Relaxed structures: In0.8125Ga0.1875As/In0.1875Al0.8125As0.4375Sb0.5625 on In0.75Al0.25As(001)

Each layer is strained to the substrate's lattice, and an alloy is one quasirandom cell.

A superlattice of the two layers (Al20As35Ga5In23Sb13), relaxed in r2SCAN:
96
Lattice="8.4584 0 0 0 8.4584 0 0 0 36.1913" pbc="T T T"
In 0.007 4.24 0.65
Ga 4.216 4.179 0.704
In 8.433 8.456 0.73
In 4.242 0.061 0.776
As 2.198 4.208 2.118
As 6.258 4.305 2.153
As 2.106 0.019 2.261
As 6.337 8.371 2.338
In 6.327 2.163 3.723
In 2.147 6.299 3.708
Ga 6.302 6.287 3.693
In 2.134 2.159 3.752
As 8.354 6.318 5.105
As 8.453 2.12 5.24
As 4.325 6.241 5.219
As 4.239 2.213 5.317
Ga 4.254 4.246 6.713
In 8.444 4.256 6.726
In 4.247 8.435 6.721
In 8.436 8.417 6.727
As 2.221 4.244 8.142
As 6.245 4.231 8.171
As 2.126 8.446 8.271
As 6.33 8.454 8.299
In 2.158 2.163 9.782
In 6.308 2.159 9.783
In 2.157 6.297 9.78
In 6.306 6.297 9.78
As 8.449 2.139 11.297
As 8.457 6.315 11.27
As 4.249 2.229 11.416
As 4.236 6.228 11.386
In 4.247 8.438 12.807
In 8.432 8.439 12.812
In 8.422 4.244 12.868
Ga 4.26 4.253 12.872
As 2.213 4.236 14.255
As 2.123 8.452 14.305
As 6.244 4.322 14.402
As 6.324 8.355 14.401
In 2.171 2.127 15.805
In 2.143 6.331 15.831
In 6.295 2.091 15.861
Ga 6.303 6.363 15.869
As 0.03 2.013 17.301
As 8.377 6.419 17.268
As 4.298 6.35 17.384
As 4.204 2.111 17.471
In 8.441 4.211 18.724
Al 0.084 8.455 18.713
Al 4.239 4.247 18.755
Al 4.139 8.441 18.773
Sb 6.354 0.022 20.218
As 2.101 8.453 20.214
Sb 2.18 4.228 20.399
Sb 6.273 4.197 20.429
Al 2.127 1.95 21.799
Al 6.432 6.416 21.824
Al 2.05 6.505 21.758
Al 6.328 2.025 21.927
As 0.025 1.954 23.183
As 0.017 6.508 23.179
As 4.204 2.012 23.271
Sb 4.235 6.393 23.299
In 8.457 4.235 24.542
Al 4.241 4.086 24.641
Al 8.456 0.001 24.721
Al 4.243 0.089 24.837
As 2.096 8.42 26.092
As 6.372 0.042 26.174
Sb 2.175 4.282 26.224
Sb 6.298 4.185 26.305
Al 2.139 6.507 27.629
Al 6.32 6.51 27.656
Al 6.433 1.944 27.774
In 2.047 1.987 27.765
Sb 0.016 6.5 29.193
As 8.376 1.927 29.273
Sb 4.209 6.446 29.286
Sb 4.31 2.05 29.378
In 8.434 4.133 30.664
Al 4.232 4.266 30.805
Al 0.072 0.093 30.896
Al 4.117 0 31.016
Sb 6.354 0.031 32.438
As 2.069 0.065 32.426
Sb 2.139 4.206 32.398
Sb 6.301 4.22 32.426
Al 2.008 6.452 33.814
Al 6.46 6.349 33.947
Al 2.125 2.051 33.971
Al 6.313 2.13 34.041
As 8.455 2.094 35.307
Sb 4.201 6.293 35.325
As 0.039 6.377 35.295
As 4.217 2.182 35.404
